Relaxed surfaces of GeHf2Ni9 (P4/mmm)

Miller indices refer to the conventional cell with roughly a = 3.7 Å, c = 21.6 Å. A slab's termination, or an adsorbate's site, needn't be the most stable one. Unless it was free, the lattice is the bulk crystal's, which may come from another functional.

A (001) slab (2 Ge, 4 Hf and 18 Ni atoms), relaxed in r2SCAN with the first 12 atoms held:
24
Lattice="3.6552 0 0 0 3.6552 0 0 0 34.9813" pbc="T T F"
Ni 1.828 0 12.578
Ni 0 1.828 12.578
Hf 0 0 14.426
Ni 1.828 1.828 14.447
Ni 1.828 0 16.308
Ni 0 1.828 16.308
Hf 0 0 18.158
Ni 1.828 1.828 18.173
Ni 1.828 0 20.03
Ni 0 1.828 20.03
Hf 0 0 21.901
Ni 1.828 1.828 21.887
Ge 0 0 7.538
Ni 1.828 1.828 7.557
Ni 1.828 0 9.202
Ni 0 1.828 9.202
Ge 0 0 10.897
Ni 1.828 1.828 10.874
Ni 1.828 0 23.744
Ni 0 1.828 23.744
Ni 1.828 1.828 25.634
Hf 0 0 25.662
Ni 1.828 0 27.413
Ni 0 1.828 27.413

A (100) slab (6 Ge, 12 Hf and 54 Ni atoms), relaxed in r2SCAN with the first 24 atoms held:
72
Lattice="3.6552 0 0 0 21.6757 0 0 0 24.138" pbc="T T F"
Ni 0 0 11.155
Ni 1.828 1.687 11.155
Ni 0 3.386 11.155
Ni 1.828 5.256 11.155
Ni 0 7.116 11.155
Ni 1.828 8.981 11.155
Ni 0 10.838 11.155
Ni 1.828 12.695 11.155
Ni 0 14.559 11.155
Ni 1.828 16.42 11.155
Ni 0 18.29 11.155
Ni 1.828 19.989 11.155
Ni 1.828 0 12.983
Ge 0 1.692 12.983
Ni 1.828 3.386 12.983
Hf 0 5.234 12.983
Ni 1.828 7.116 12.983
Hf 0 8.966 12.983
Ni 1.828 10.838 12.983
Hf 0 12.71 12.983
Ni 1.828 14.559 12.983
Hf 0 16.442 12.983
Ni 1.828 18.29 12.983
Ge 0 19.984 12.983
Ni 1.828 5.213 7.525
Ni 0 7.122 7.518
Ni 1.828 8.978 7.516
Ni 0 10.838 7.518
Ni 1.828 12.698 7.516
Ni 0 14.554 7.518
Ni 1.828 16.462 7.525
Ni 0 3.341 7.623
Ni 0 18.334 7.623
Ni 0 0 7.73
Ni 1.828 1.675 7.684
Ni 1.828 20.001 7.684
Ni 1.828 3.417 9.349
Hf 0 5.283 9.27
Ni 1.828 7.127 9.261
Hf 0 8.982 9.257
Ni 1.828 10.838 9.265
Hf 0 12.694 9.257
Ni 1.828 14.549 9.261
Hf 0 16.392 9.27
Ni 1.828 18.259 9.349
Ni 1.828 0 9.404
Ge 0 1.724 9.355
Ge 0 19.952 9.355
Ni 1.828 1.666 14.743
Ni 1.828 20.009 14.743
Ni 0 0 14.783
Ni 0 3.426 14.836
Ni 0 7.107 14.84
Ni 1.828 8.973 14.848
Ni 0 10.838 14.834
Ni 1.828 12.702 14.848
Ni 0 14.568 14.84
Ni 0 18.25 14.836
Ni 1.828 5.213 14.879
Ni 1.828 16.463 14.879
Ni 1.828 7.118 16.445
Ni 1.828 10.838 16.435
Ni 1.828 14.558 16.445
Ni 1.828 0 16.526
Ni 1.828 3.304 16.489
Ni 1.828 18.372 16.489
Ge 0 1.706 16.591
Ge 0 19.97 16.591
Hf 0 5.281 16.739
Hf 0 16.395 16.739
Hf 0 8.981 16.772
Hf 0 12.694 16.772

A (101) slab (6 Ge, 12 Hf and 54 Ni atoms), relaxed in r2SCAN with the first 28 atoms held:
72
Lattice="3.6552 0 0 0 21.9818 0 0 0 25.5317" pbc="T T F"
Ni 1.828 8.552 10.796
Ge 0 19.706 10.823
Ni 0 10.383 11.104
Ni 1.828 21.374 11.104
Ge 0 1.06 11.386
Ni 1.828 12.214 11.413
Ni 1.828 2.731 11.667
Ni 0 14.053 11.723
Hf 0 4.553 11.975
Ni 1.828 15.887 12.033
Ni 1.828 6.41 12.288
Ni 0 17.731 12.343
Hf 0 8.234 12.595
Ni 1.828 19.407 12.626
Ni 1.828 10.079 12.906
Ni 0 21.07 12.906
Ni 1.828 0.752 13.187
Hf 0 11.925 13.218
Ni 0 2.427 13.47
Ni 1.828 13.749 13.525
Ni 1.828 4.271 13.78
Hf 0 15.605 13.838
Ni 0 6.106 14.09
Ni 1.828 17.427 14.146
Ni 1.828 7.944 14.4
Ge 0 19.098 14.427
Ni 0 9.775 14.709
Ni 1.828 20.766 14.709
Ni 0 11.116 7.617
Ni 1.828 0.161 7.755
Ge 0 1.653 7.848
Ni 1.828 12.823 7.882
Ni 1.828 3.219 8.226
Ni 0 14.654 8.159
Hf 0 5.207 8.295
Ni 1.828 16.558 8.463
Hf 0 8.834 8.83
Ni 0 18.392 8.848
Ni 1.828 6.952 8.905
Ni 1.828 20.015 9.069
Ni 1.828 10.627 9.266
Ni 0 21.651 9.343
Hf 0 12.545 9.594
Ni 1.828 1.353 9.724
Ni 0 3.086 9.855
Ni 1.828 14.383 9.871
Ni 1.828 4.84 10.113
Hf 0 16.205 10.17
Ni 0 6.691 10.472
Ni 1.828 18.055 10.542
Ge 0 0.486 14.976
Ni 1.828 11.581 15.06
Ni 1.828 2.144 15.26
Ni 0 13.435 15.343
Hf 0 3.973 15.62
Ni 1.828 15.275 15.691
Ni 1.828 5.821 15.908
Ni 0 17.042 15.931
Ni 1.828 18.868 16.224
Hf 0 7.669 16.296
Ni 1.828 9.521 16.396
Ni 0 20.49 16.436
Ni 1.828 0.187 16.649
Ni 1.828 13.15 16.931
Ni 0 1.811 16.952
Hf 0 11.295 16.971
Ni 1.828 3.631 17.342
Hf 0 14.867 17.522
Ni 0 5.459 17.631
Ni 1.828 16.869 17.557
Ge 0 18.515 17.785
Ni 1.828 7.151 17.925

A (102) slab (6 Ge, 12 Hf and 54 Ni atoms), relaxed in r2SCAN with the first 32 atoms held:
72
Lattice="3.6552 0 0 0 22.8753 0 0 0 27.2314" pbc="T T F"
Ni 1.828 2.04 11.505
Ni 1.828 7.926 11.561
Ni 1.828 13.796 11.612
Ni 1.828 19.525 11.616
Hf 0 3.791 12.096
Ni 0 9.685 12.155
Hf 0 15.58 12.214
Ni 0 21.123 12.155
Ni 1.828 5.575 12.697
Ni 1.828 11.445 12.748
Ni 1.828 22.722 12.694
Ni 1.828 17.33 12.804
Ni 0 1.456 13.237
Hf 0 7.328 13.288
Ni 0 13.212 13.344
Ge 0 18.936 13.346
Ni 1.828 3.228 13.834
Ni 1.828 9.101 13.886
Ni 1.828 14.975 13.939
Ni 1.828 20.539 13.886
Ni 0 4.991 14.429
Ge 0 22.142 14.427
Hf 0 10.875 14.485
Ni 0 16.746 14.536
Ni 1.828 0.872 14.969
Ni 1.828 6.758 15.025
Ni 1.828 12.628 15.076
Ni 1.828 18.357 15.079
Hf 0 2.623 15.559
Ni 0 8.517 15.618
Ni 0 19.955 15.618
Hf 0 14.411 15.677
Ge 0 1.46 7.798
Ni 1.828 3.086 8.23
Ni 1.828 9.251 8.202
Hf 0 5.05 8.562
Ni 0 10.89 8.763
Ni 0 22.226 8.939
Ni 1.828 0.917 9.283
Ni 1.828 6.688 9.325
Ni 1.828 12.619 9.334
Hf 0 8.506 9.732
Ni 0 2.694 9.813
Ni 0 14.384 9.956
Ge 0 20.044 10.004
Ni 1.828 4.41 10.304
Ni 1.828 10.266 10.41
Ni 1.828 21.633 10.448
Ni 1.828 16.157 10.554
Ni 0 6.13 10.93
Ge 0 0.429 11.04
Hf 0 12.061 10.983
Ni 0 17.954 11.127
Ni 1.828 21.588 16.092
Ni 1.828 4.457 16.206
Ni 1.828 10.268 16.236
Ni 1.828 16.155 16.206
Ni 0 0.274 16.576
Ni 0 12.018 16.816
Hf 0 6.161 16.914
Ge 0 17.844 16.867
Ni 1.828 8.021 17.141
Ni 1.828 2.023 17.205
Ni 1.828 19.411 17.171
Ni 1.828 13.783 17.403
Ni 0 3.704 17.743
Hf 0 9.651 18.049
Ni 0 15.568 17.972
Ni 1.828 11.51 18.344
Ni 1.828 17.211 18.294
Hf 0 13.178 19.16
Ni 1.828 15.017 19.421
